Relaxed surfaces of Pt2GaSi3 (R3m)

Miller indices refer to the conventional cell with roughly a = 4.1 Å, c = 20.2 Å. A slab's termination, or an adsorbate's site, needn't be the most stable one. Unless it was free, the lattice is the bulk crystal's, which may come from another functional.

A (0001) slab (2 Ga, 4 Pt and 6 Si atoms), relaxed in RPBE with the first 6 atoms held:
12
Lattice="4.1426 0 0 -2.0713 3.5876 0 0 0 26.2428" pbc="T T F"
Si 2.071 1.196 10.567
Pt 0 2.392 11.333
Ga 0 0 12.295
Si 0 2.392 13.948
Pt 0 0 14.895
Si 2.071 1.196 15.694
Si 0 0 7.327
Pt 2.071 1.196 8.059
Si 0 2.392 8.855
Si 0 0 17.431
Pt 2.071 1.196 18.152
Ga 0 2.392 19.212

A (0001) slab with H added as an adsorbate (6 Ga, 1 H, 12 Pt and 18 Si atoms), relaxed in RPBE with the first 27 atoms held:
37
Lattice="0 7.1752 0 -6.2139 3.5876 0 0 0 26.2428" pbc="T T F"
Ga -4.143 2.392 5.781
Ga 0 2.392 5.781
Ga -2.071 5.979 5.781
Pt -2.071 1.196 6.841
Pt -4.143 4.783 6.841
Pt 0 4.783 6.841
Si 0 0 7.562
Si -2.071 3.588 7.562
Si -4.143 7.175 7.562
Si -2.071 1.196 9.299
Si -4.143 4.783 9.299
Si 0 4.783 9.299
Pt 0 0 10.098
Pt -2.071 3.588 10.098
Pt -4.143 7.175 10.098
Si -4.143 2.392 11.045
Si 0 2.392 11.045
Si -2.071 5.979 11.045
Ga 0 0 12.698
Ga -2.071 3.588 12.698
Ga -4.143 7.175 12.698
Pt -4.143 2.392 13.66
Pt 0 2.392 13.66
Pt -2.071 5.979 13.66
Si -2.071 1.196 14.426
Si -4.143 4.783 14.426
Si 0 4.783 14.426
Si -4.148 2.395 16.161
Si 0 2.385 16.161
Si -2.065 5.983 16.161
Pt -2.072 1.197 16.899
Pt -4.141 4.784 16.899
Pt 0 4.782 16.899
Si 0.001 0 17.724
Si -2.071 3.588 17.673
Si -4.143 7.175 17.673
H 0 0 19.231

A (0001) slab with H added as an adsorbate (6 Ga, 1 H, 12 Pt and 18 Si atoms), relaxed in RPBE with the first 27 atoms held:
37
Lattice="0 7.1752 0 -6.2139 3.5876 0 0 0 26.2428" pbc="T T F"
Si 0 0 6.077
Si -2.071 3.588 6.077
Si -4.143 7.175 6.077
Pt -2.071 1.196 6.809
Pt -4.143 4.783 6.809
Pt 0 4.783 6.809
Si -4.143 2.392 7.605
Si 0 2.392 7.605
Si -2.071 5.979 7.605
Si -2.071 1.196 9.317
Si -4.143 4.783 9.317
Si 0 4.783 9.317
Pt -4.143 2.392 10.083
Pt 0 2.392 10.083
Pt -2.071 5.979 10.083
Ga 0 0 11.045
Ga -2.071 3.588 11.045
Ga -4.143 7.175 11.045
Si -4.143 2.392 12.698
Si 0 2.392 12.698
Si -2.071 5.979 12.698
Pt 0 0 13.645
Pt -2.071 3.588 13.645
Pt -4.143 7.175 13.645
Si -2.071 1.196 14.444
Si -4.143 4.783 14.444
Si 0 4.783 14.444
Si -6.182 3.606 16.154
Si -2.083 3.589 16.163
Si -4.147 7.164 16.163
Pt -0.022 4.784 16.909
Pt -2.082 8.352 16.909
Pt -4.137 4.786 17.006
Ga -0.06 2.413 17.839
Ga -4.154 9.505 17.839
Ga -1.919 6.067 18.007
H -3.535 5.135 18.563

A (0001) slab with CO added as an adsorbate (1 C, 6 Ga, 1 O, 12 Pt and 18 Si atoms), relaxed in RPBE with the first 27 atoms held:
38
Lattice="0 7.1752 0 -6.2139 3.5876 0 0 0 26.2428" pbc="T T F"
Ga -4.143 2.392 5.781
Ga 0 2.392 5.781
Ga -2.071 5.979 5.781
Pt -2.071 1.196 6.841
Pt -4.143 4.783 6.841
Pt 0 4.783 6.841
Si 0 0 7.562
Si -2.071 3.588 7.562
Si -4.143 7.175 7.562
Si -2.071 1.196 9.299
Si -4.143 4.783 9.299
Si 0 4.783 9.299
Pt 0 0 10.098
Pt -2.071 3.588 10.098
Pt -4.143 7.175 10.098
Si -4.143 2.392 11.045
Si 0 2.392 11.045
Si -2.071 5.979 11.045
Ga 0 0 12.698
Ga -2.071 3.588 12.698
Ga -4.143 7.175 12.698
Pt -4.143 2.392 13.66
Pt 0 2.392 13.66
Pt -2.071 5.979 13.66
Si -2.071 1.196 14.426
Si -4.143 4.783 14.426
Si 0 4.783 14.426
Si -4.107 2.371 16.139
Si 0 2.433 16.139
Si -2.107 5.959 16.139
Pt -2.054 1.186 16.929
Pt -4.159 4.774 16.929
Pt 0 4.803 16.929
Si 0 0 17.672
Si -2.071 3.588 17.716
Si -4.142 7.175 17.716
C -6.211 3.586 19.54
O -6.211 3.585 20.699

A (0001) slab with CO added as an adsorbate (1 C, 6 Ga, 1 O, 12 Pt and 18 Si atoms), relaxed in RPBE with the first 27 atoms held:
38
Lattice="0 7.1752 0 -6.2139 3.5876 0 0 0 26.2428" pbc="T T F"
Ga -4.143 2.392 5.781
Ga 0 2.392 5.781
Ga -2.071 5.979 5.781
Pt -2.071 1.196 6.841
Pt -4.143 4.783 6.841
Pt 0 4.783 6.841
Si 0 0 7.562
Si -2.071 3.588 7.562
Si -4.143 7.175 7.562
Si -2.071 1.196 9.299
Si -4.143 4.783 9.299
Si 0 4.783 9.299
Pt 0 0 10.098
Pt -2.071 3.588 10.098
Pt -4.143 7.175 10.098
Si -4.143 2.392 11.045
Si 0 2.392 11.045
Si -2.071 5.979 11.045
Ga 0 0 12.698
Ga -2.071 3.588 12.698
Ga -4.143 7.175 12.698
Pt -4.143 2.392 13.66
Pt 0 2.392 13.66
Pt -2.071 5.979 13.66
Si -2.071 1.196 14.426
Si -4.143 4.783 14.426
Si 0 4.783 14.426
Si -4.142 2.391 16.138
Si -6.213 5.979 16.138
Si -2.07 5.979 16.138
Pt -2.07 1.196 16.925
Pt -4.142 4.783 16.924
Pt -6.213 8.371 16.925
Si -6.213 3.587 17.668
Si -2.071 3.588 17.668
Si -4.142 7.175 17.668
C -0.736 2.825 21.943
O -5.916 5.931 21.948

A (0001) slab with CO added as an adsorbate (1 C, 6 Ga, 1 O, 12 Pt and 18 Si atoms), relaxed in RPBE with the first 27 atoms held:
38
Lattice="0 7.1752 0 -6.2139 3.5876 0 0 0 26.2428" pbc="T T F"
Si 0 0 6.077
Si -2.071 3.588 6.077
Si -4.143 7.175 6.077
Pt -2.071 1.196 6.809
Pt -4.143 4.783 6.809
Pt 0 4.783 6.809
Si -4.143 2.392 7.605
Si 0 2.392 7.605
Si -2.071 5.979 7.605
Si -2.071 1.196 9.317
Si -4.143 4.783 9.317
Si 0 4.783 9.317
Pt -4.143 2.392 10.083
Pt 0 2.392 10.083
Pt -2.071 5.979 10.083
Ga 0 0 11.045
Ga -2.071 3.588 11.045
Ga -4.143 7.175 11.045
Si -4.143 2.392 12.698
Si 0 2.392 12.698
Si -2.071 5.979 12.698
Pt 0 0 13.645
Pt -2.071 3.588 13.645
Pt -4.143 7.175 13.645
Si -2.071 1.196 14.444
Si -4.143 4.783 14.444
Si 0 4.783 14.444
Si -0.002 0.001 16.199
Si -2.074 3.589 16.198
Si -4.145 7.177 16.198
Pt -2.074 1.198 16.894
Pt -4.145 4.785 16.894
Pt -0.002 4.785 16.896
Ga -4.145 2.394 17.926
Ga -0.002 2.393 17.924
Ga -2.074 5.981 17.925
C -6.207 6.256 22.246
O -6.154 7.16 22.939
